Relaxed structures from a DFT study of B on Se's site in free-standing monolayer 2H-WSe2

They can include metastable forms and reference structures, such as a clean host or a free molecule. Learned potentials proposed many of the starting structures, and made any amorphous part.

A slab (BSe71W36, charge -1), relaxed in HSE06:
108
Lattice="19.7233 0 0 -9.8616 17.0809 0 0 0 19" pbc="T T F"
Se 0.001 1.897 7.775
Se 3.332 1.884 7.813
Se 16.392 1.885 7.814
Se -1.654 4.79 7.814
Se 1.654 4.79 7.814
Se -8.184 16.1 7.813
Se 8.183 16.1 7.813
Se 6.591 1.896 7.88
Se 9.862 1.898 7.899
Se 13.133 1.896 7.881
Se 4.937 4.748 7.881
Se 8.221 4.745 7.9
Se 11.502 4.745 7.9
Se 14.787 4.748 7.882
Se -3.294 7.606 7.881
Se 0 7.618 7.867
Se 3.294 7.607 7.881
Se 6.576 7.594 7.9
Se 9.862 7.591 7.907
Se 13.147 7.594 7.9
Se -4.931 10.438 7.9
Se -1.645 10.446 7.891
Se 1.644 10.446 7.891
Se 4.931 10.438 7.899
Se 8.217 10.436 7.9
Se 11.506 10.435 7.9
Se -6.565 13.272 7.881
Se -3.28 13.28 7.891
Se 0 13.285 7.896
Se 3.281 13.28 7.891
Se 6.564 13.272 7.881
Se 9.862 13.278 7.881
Se -4.907 16.118 7.866
Se -1.636 16.128 7.891
Se 1.637 16.129 7.891
Se 4.908 16.119 7.867
W 1.667 2.859 9.433
W 18.06 2.859 9.433
W 9.862 17.055 9.433
W 6.578 -0.001 9.542
W 13.145 -0.001 9.543
W 16.433 -0.002 9.495
W 4.927 2.832 9.521
W 14.797 2.832 9.522
W -3.273 5.697 9.523
W -0.001 5.697 9.495
W 3.273 5.697 9.521
W -1.645 8.544 9.543
W 1.645 8.544 9.543
W -8.208 14.245 9.522
W -4.928 14.231 9.542
W 4.928 14.231 9.542
W 8.207 14.244 9.521
W -6.571 17.078 9.494
W 8.216 2.845 9.558
W 11.508 2.845 9.558
W 6.572 5.692 9.554
W 9.862 5.691 9.565
W 13.151 5.692 9.555
W -4.928 8.539 9.558
W 4.928 8.539 9.558
W 8.216 8.542 9.565
W 11.507 8.542 9.565
W -6.574 11.39 9.558
W -3.285 11.388 9.557
W 0 11.387 9.556
W 3.285 11.389 9.557
W 6.574 11.39 9.558
W 9.862 11.39 9.554
W -1.643 14.234 9.556
W 1.643 14.234 9.556
W 0 17.078 9.557
B 0.003 1.896 10.343
Se 3.225 1.893 11.151
Se 6.554 1.895 11.205
Se 9.862 1.896 11.218
Se 13.169 1.895 11.206
Se 16.501 1.894 11.152
Se -1.608 4.691 11.152
Se 1.609 4.692 11.151
Se 4.906 4.73 11.189
Se 8.21 4.741 11.221
Se 11.513 4.741 11.221
Se 14.817 4.73 11.189
Se -3.275 7.575 11.206
Se 0 7.57 11.186
Se 3.275 7.575 11.205
Se 6.567 7.586 11.22
Se 9.861 7.591 11.225
Se 13.155 7.587 11.221
Se -4.929 10.439 11.219
Se -1.642 10.432 11.215
Se 1.642 10.432 11.215
Se 4.929 10.439 11.218
Se 8.219 10.447 11.221
Se 11.505 10.447 11.221
Se -6.582 13.304 11.205
Se -3.292 13.29 11.214
Se 0 13.285 11.217
Se 3.292 13.29 11.215
Se 6.582 13.304 11.205
Se 9.861 13.314 11.189
Se -4.95 16.143 11.185
Se -1.65 16.134 11.215
Se 1.65 16.133 11.215
Se 4.95 16.143 11.186
Se -8.246 16.189 11.151
Se 8.246 16.188 11.151

A slab (BSe71W36, charge -2, net moment 1 μB), relaxed in r2SCAN+rVV10:
108
Lattice="19.7951 0 0 -9.8975 17.143 0 0 0 19" pbc="T T F"
Se 0.001 1.904 7.723
Se 3.318 1.899 7.884
Se 6.606 1.9 7.931
Se 9.898 1.903 7.947
Se 13.19 1.9 7.931
Se 16.479 1.898 7.883
Se -1.652 4.781 7.882
Se 1.653 4.78 7.884
Se 4.953 4.764 7.927
Se 8.25 4.76 7.947
Se 11.546 4.76 7.948
Se 14.843 4.763 7.927
Se -3.298 7.628 7.93
Se 0.001 7.633 7.916
Se 3.299 7.628 7.93
Se 6.599 7.621 7.948
Se 13.198 7.621 7.947
Se -4.947 10.477 7.947
Se -1.649 10.482 7.941
Se 1.65 10.482 7.941
Se 4.948 10.477 7.947
Se 8.246 10.475 7.947
Se 11.549 10.476 7.948
Se -6.59 13.33 7.931
Se -3.294 13.331 7.942
Se 0 13.333 7.945
Se 3.294 13.331 7.941
Se 6.59 13.329 7.93
Se 9.898 13.329 7.928
Se -8.233 16.18 7.884
Se -4.937 16.184 7.917
Se -1.645 16.187 7.942
Se 1.644 16.187 7.941
Se 4.936 16.183 7.916
Se 8.233 16.178 7.883
Se 9.898 7.619 7.954
W -0.001 0.079 9.508
W -1.58 2.818 9.507
W 1.581 2.816 9.509
W 3.3 0.001 9.555
W 16.496 -0.001 9.555
W 4.947 2.854 9.578
W 8.244 2.852 9.608
W 11.553 2.852 9.608
W 14.851 2.852 9.577
W -3.293 5.713 9.577
W 0 5.715 9.555
W 3.295 5.714 9.577
W 6.595 5.711 9.604
W 9.898 5.711 9.614
W 13.201 5.711 9.604
W -4.942 8.569 9.608
W -1.645 8.571 9.596
W 1.646 8.571 9.596
W 4.942 8.57 9.608
W 8.246 8.573 9.614
W 11.55 8.573 9.614
W -6.596 11.436 9.608
W -3.296 11.429 9.609
W 0 11.429 9.608
W 3.298 11.43 9.609
W 6.597 11.435 9.608
W 9.898 11.434 9.604
W -8.245 14.291 9.577
W -4.946 14.29 9.596
W -1.648 14.285 9.609
W 1.649 14.285 9.609
W 4.947 14.289 9.596
W 8.246 14.29 9.577
W -3.301 17.139 9.596
W 0 17.14 9.609
W 3.301 17.139 9.596
B -0.001 1.904 10.602
Se 3.227 1.911 11.209
Se 16.571 1.909 11.207
Se -1.617 4.696 11.208
Se 1.618 4.696 11.207
Se 4.927 4.749 11.248
Se 14.87 4.748 11.248
Se 0.001 7.591 11.248
Se 9.898 13.36 11.248
Se -4.973 16.205 11.249
Se 4.973 16.204 11.248
Se -8.289 16.253 11.207
Se 8.289 16.251 11.208
Se 6.575 1.901 11.261
Se 9.898 1.903 11.272
Se 13.221 1.901 11.261
Se 8.241 4.757 11.273
Se 11.556 4.757 11.273
Se -3.283 7.6 11.261
Se 3.285 7.6 11.261
Se 6.591 7.614 11.273
Se 9.898 7.619 11.277
Se 13.205 7.614 11.273
Se -4.947 10.477 11.271
Se -1.647 10.469 11.27
Se 1.648 10.469 11.269
Se 4.948 10.477 11.272
Se 8.248 10.485 11.273
Se 11.547 10.485 11.273
Se -3.304 13.338 11.27
Se 0 13.333 11.273
Se 3.305 13.338 11.27
Se -6.607 13.356 11.261
Se 6.607 13.356 11.261
Se -1.656 16.192 11.27
Se 1.656 16.192 11.27

A slab (BSe71W36, charge +1), relaxed in rev-vdW-DF2:
108
Lattice="19.8263 0 0 -9.9132 17.1701 0 0 0 19" pbc="T T F"
Se -0.004 1.905 7.78
Se 3.365 1.885 7.773
Se 6.631 1.908 7.846
Se 13.198 1.913 7.85
Se 16.462 1.898 7.757
Se -1.664 4.766 7.834
Se 1.663 4.833 7.773
Se 4.979 4.782 7.833
Se 3.316 7.65 7.846
Se -0.008 7.652 7.841
Se 3.294 13.345 7.848
Se 6.604 13.335 7.85
Se -8.27 16.208 7.834
Se -4.942 16.198 7.841
Se 1.639 16.211 7.848
Se 4.937 16.205 7.841
Se 8.223 16.17 7.758
Se 9.915 1.909 7.856
Se 8.275 4.774 7.858
Se 11.565 4.777 7.864
Se 14.863 4.776 7.857
Se -3.312 7.633 7.865
Se 6.62 7.641 7.858
Se 9.922 7.636 7.868
Se 13.22 7.636 7.875
Se -4.958 10.492 7.874
Se -1.659 10.492 7.868
Se 1.648 10.497 7.856
Se 4.959 10.494 7.856
Se 8.267 10.489 7.864
Se 11.571 10.492 7.875
Se -6.61 13.347 7.865
Se -3.308 13.349 7.868
Se 9.916 13.345 7.857
Se -0.006 13.351 7.859
Se -1.651 16.211 7.856
W 1.738 2.911 9.423
W 3.321 0.016 9.502
W 6.607 0 9.531
W 9.911 0.001 9.538
W 13.203 0 9.524
W 16.551 0.017 9.479
W 18.089 2.788 9.454
W 4.959 2.867 9.506
W 8.267 2.863 9.538
W 11.561 2.865 9.541
W 14.877 2.852 9.519
W -3.298 5.716 9.535
W 0.022 5.73 9.502
W 3.31 5.723 9.506
W 6.617 5.728 9.532
W 9.916 5.729 9.549
W 13.218 5.721 9.549
W -1.655 8.577 9.544
W 1.651 8.583 9.531
W 4.961 8.59 9.538
W 8.268 8.585 9.549
W -0.002 11.446 9.544
W 3.304 11.444 9.538
W 6.61 11.441 9.541
W 9.911 11.448 9.548
W -8.264 14.318 9.535
W -4.965 14.31 9.544
W -1.653 14.307 9.544
W 1.65 14.307 9.536
W 4.949 14.296 9.524
W 8.257 14.32 9.519
W 9.808 17.133 9.455
W -4.953 8.587 9.558
W 11.567 8.586 9.558
W -6.606 11.449 9.558
W -3.307 11.445 9.554
B 0.107 1.97 10.273
Se 3.274 1.918 11.178
Se 6.597 1.913 11.207
Se 9.912 1.906 11.224
Se 13.223 1.902 11.208
Se 16.545 1.878 11.204
Se -1.613 4.691 11.154
Se 1.646 4.738 11.178
Se 4.955 4.769 11.198
Se 8.26 4.769 11.223
Se 11.566 4.767 11.231
Se 14.879 4.754 11.216
Se -3.296 7.612 11.231
Se 0.006 7.614 11.211
Se 3.304 7.618 11.207
Se 6.608 7.631 11.223
Se 9.914 7.632 11.238
Se 13.221 7.627 11.237
Se -4.954 10.494 11.243
Se -1.649 10.486 11.228
Se 1.653 10.486 11.22
Se 4.955 10.493 11.224
Se 8.26 10.495 11.231
Se 11.563 10.498 11.237
Se -6.621 13.371 11.231
Se -3.309 13.36 11.228
Se 0.002 13.355 11.225
Se 3.303 13.355 11.217
Se 6.607 13.362 11.208
Se 9.905 13.371 11.216
Se -4.968 16.229 11.211
Se -1.657 16.22 11.22
Se 1.652 16.214 11.217
Se 4.975 16.227 11.177
Se -8.309 16.289 11.154
Se 8.247 16.251 11.204

A slab (BSe71W36, net moment 1 μB), relaxed in rev-vdW-DF2:
108
Lattice="19.8263 0 0 -9.9132 17.1701 0 0 0 19" pbc="T T F"
Se -0.001 1.906 7.762
Se 3.36 1.89 7.78
Se 16.465 1.892 7.769
Se -1.661 4.79 7.814
Se 1.663 4.812 7.795
Se 4.971 4.777 7.847
Se -0.002 7.654 7.842
Se -8.246 16.197 7.809
Se -4.938 16.2 7.842
Se 4.936 16.202 7.84
Se 8.229 16.181 7.779
Se 6.628 1.907 7.852
Se 9.914 1.908 7.864
Se 13.198 1.908 7.85
Se 8.269 4.773 7.867
Se 11.563 4.774 7.868
Se 14.862 4.775 7.854
Se -3.311 7.639 7.859
Se 3.313 7.644 7.855
Se 6.615 7.637 7.869
Se 9.916 7.635 7.876
Se 13.217 7.636 7.874
Se -4.958 10.492 7.873
Se -1.655 10.495 7.867
Se 1.652 10.496 7.863
Se 4.958 10.493 7.867
Se 8.263 10.491 7.871
Se 11.567 10.493 7.875
Se -6.604 13.344 7.859
Se -3.302 13.348 7.865
Se 3.297 13.346 7.858
Se 6.602 13.339 7.853
Se -0.002 13.351 7.864
Se 9.914 13.351 7.859
Se -1.647 16.211 7.859
Se 1.642 16.211 7.856
W 18.117 2.829 9.441
W 1.706 2.871 9.436
W 9.875 17.145 9.441
W 3.316 0.013 9.495
W 13.209 -0.002 9.529
W 16.528 0.011 9.484
W 4.956 2.858 9.513
W 8.263 2.862 9.545
W 11.564 2.862 9.545
W 14.874 2.85 9.514
W -3.296 5.721 9.524
W 0.01 5.733 9.501
W 3.302 5.723 9.517
W 6.611 5.724 9.543
W 13.219 5.722 9.547
W -1.653 8.581 9.54
W 1.651 8.584 9.537
W 4.956 8.587 9.548
W 0 11.445 9.547
W 3.303 11.445 9.546
W 6.609 11.448 9.549
W 9.913 11.451 9.549
W -8.253 14.322 9.525
W -4.959 14.306 9.539
W -1.652 14.307 9.545
W 1.651 14.307 9.542
W 4.953 14.301 9.531
W 8.25 14.322 9.519
W -3.301 17.168 9.533
W -0.001 17.168 9.543
W 9.915 5.725 9.554
W -4.953 8.585 9.554
W 8.263 8.587 9.556
W 11.567 8.587 9.558
W -3.304 11.446 9.551
W -6.607 11.45 9.554
B 0.038 1.961 10.325
Se 3.265 1.907 11.181
Se 6.595 1.907 11.213
Se 9.914 1.905 11.227
Se 13.23 1.904 11.212
Se 16.56 1.892 11.186
Se -1.618 4.704 11.161
Se 1.631 4.722 11.173
Se 4.946 4.761 11.205
Se 8.258 4.767 11.23
Se 11.57 4.766 11.231
Se 14.885 4.754 11.208
Se -3.295 7.612 11.224
Se 0.002 7.614 11.21
Se 3.298 7.615 11.217
Se 6.605 7.629 11.231
Se 9.914 7.632 11.238
Se 13.223 7.627 11.234
Se -4.955 10.494 11.236
Se -1.65 10.486 11.228
Se 1.652 10.486 11.225
Se 4.955 10.494 11.23
Se 8.261 10.5 11.234
Se 11.564 10.501 11.236
Se -6.617 13.372 11.225
Se -3.308 13.359 11.227
Se 0.001 13.354 11.227
Se 3.306 13.358 11.223
Se 6.612 13.369 11.216
Se 9.91 13.381 11.209
Se -4.971 16.227 11.203
Se -1.656 16.218 11.224
Se 1.656 16.216 11.222
Se 4.974 16.227 11.189
Se -8.294 16.283 11.161
Se 8.271 16.269 11.178

A slab (BSe71W36, charge -1), relaxed in rev-vdW-DF2:
108
Lattice="19.8263 0 0 -9.9132 17.1701 0 0 0 19" pbc="T T F"
Se 0 1.908 7.753
Se 3.345 1.894 7.801
Se 16.481 1.894 7.801
Se -1.661 4.812 7.801
Se 1.661 4.812 7.801
Se 0 7.658 7.849
Se -8.229 16.188 7.801
Se -4.934 16.203 7.85
Se 4.934 16.203 7.849
Se 8.229 16.188 7.801
Se 6.624 1.906 7.865
Se 9.913 1.908 7.883
Se 13.203 1.906 7.865
Se 4.96 4.772 7.866
Se 8.263 4.77 7.884
Se 11.563 4.77 7.884
Se 14.866 4.772 7.866
Se -3.31 7.645 7.865
Se 3.31 7.645 7.865
Se 6.61 7.633 7.884
Se 9.913 7.631 7.892
Se 13.216 7.633 7.884
Se -4.957 10.493 7.883
Se -1.653 10.501 7.874
Se 1.653 10.501 7.874
Se 4.957 10.493 7.883
Se 8.26 10.491 7.884
Se 11.566 10.491 7.884
Se -6.599 13.342 7.865
Se -3.298 13.35 7.874
Se 3.298 13.35 7.874
Se 6.599 13.342 7.865
Se 0 13.355 7.878
Se 9.913 13.35 7.866
Se -1.645 16.213 7.874
Se 1.645 16.213 7.874
W 1.668 2.871 9.442
W 18.159 2.87 9.442
W 9.913 17.152 9.442
W 6.613 -0.002 9.546
W 4.951 2.846 9.526
W 14.875 2.846 9.526
W -3.288 5.726 9.526
W 0 5.73 9.499
W 3.288 5.727 9.526
W -1.653 8.589 9.545
W 1.653 8.589 9.545
W -8.25 14.321 9.526
W -4.953 14.306 9.546
W 4.953 14.306 9.545
W 8.25 14.321 9.526
W -6.603 17.167 9.5
W 3.301 17.168 9.545
W 6.603 17.167 9.5
W 8.258 2.858 9.561
W 11.569 2.858 9.561
W 6.605 5.721 9.558
W 9.913 5.72 9.568
W 13.221 5.721 9.558
W -4.952 8.584 9.561
W 4.952 8.584 9.561
W 8.258 8.587 9.568
W 11.568 8.587 9.568
W -3.302 11.448 9.56
W 0 11.447 9.558
W 3.302 11.448 9.56
W -6.608 11.451 9.561
W 6.607 11.451 9.561
W 9.913 11.451 9.558
W -1.652 14.308 9.558
W 1.652 14.308 9.558
W 0 17.167 9.56
B 0 1.908 10.365
Se 3.239 1.902 11.176
Se 6.588 1.904 11.229
Se 9.913 1.905 11.241
Se 13.238 1.904 11.229
Se 16.587 1.902 11.176
Se -1.615 4.716 11.176
Se 1.615 4.716 11.176
Se 4.93 4.754 11.212
Se 8.253 4.765 11.243
Se 11.574 4.765 11.243
Se 14.896 4.754 11.212
Se -3.291 7.615 11.229
Se 0 7.612 11.21
Se 3.291 7.615 11.229
Se 6.601 7.626 11.243
Se 9.913 7.631 11.247
Se 13.225 7.626 11.243
Se -4.954 10.494 11.241
Se -1.65 10.487 11.237
Se 1.65 10.488 11.237
Se 4.954 10.494 11.241
Se 8.261 10.502 11.243
Se 11.565 10.502 11.243
Se -6.616 13.374 11.229
Se -3.308 13.359 11.237
Se 0 13.355 11.239
Se 3.308 13.359 11.237
Se 6.616 13.374 11.229
Se 9.913 13.385 11.212
Se -4.973 16.226 11.21
Se -1.658 16.217 11.237
Se 1.658 16.217 11.237
Se 4.973 16.226 11.21
Se -8.289 16.275 11.176
Se 8.288 16.275 11.176
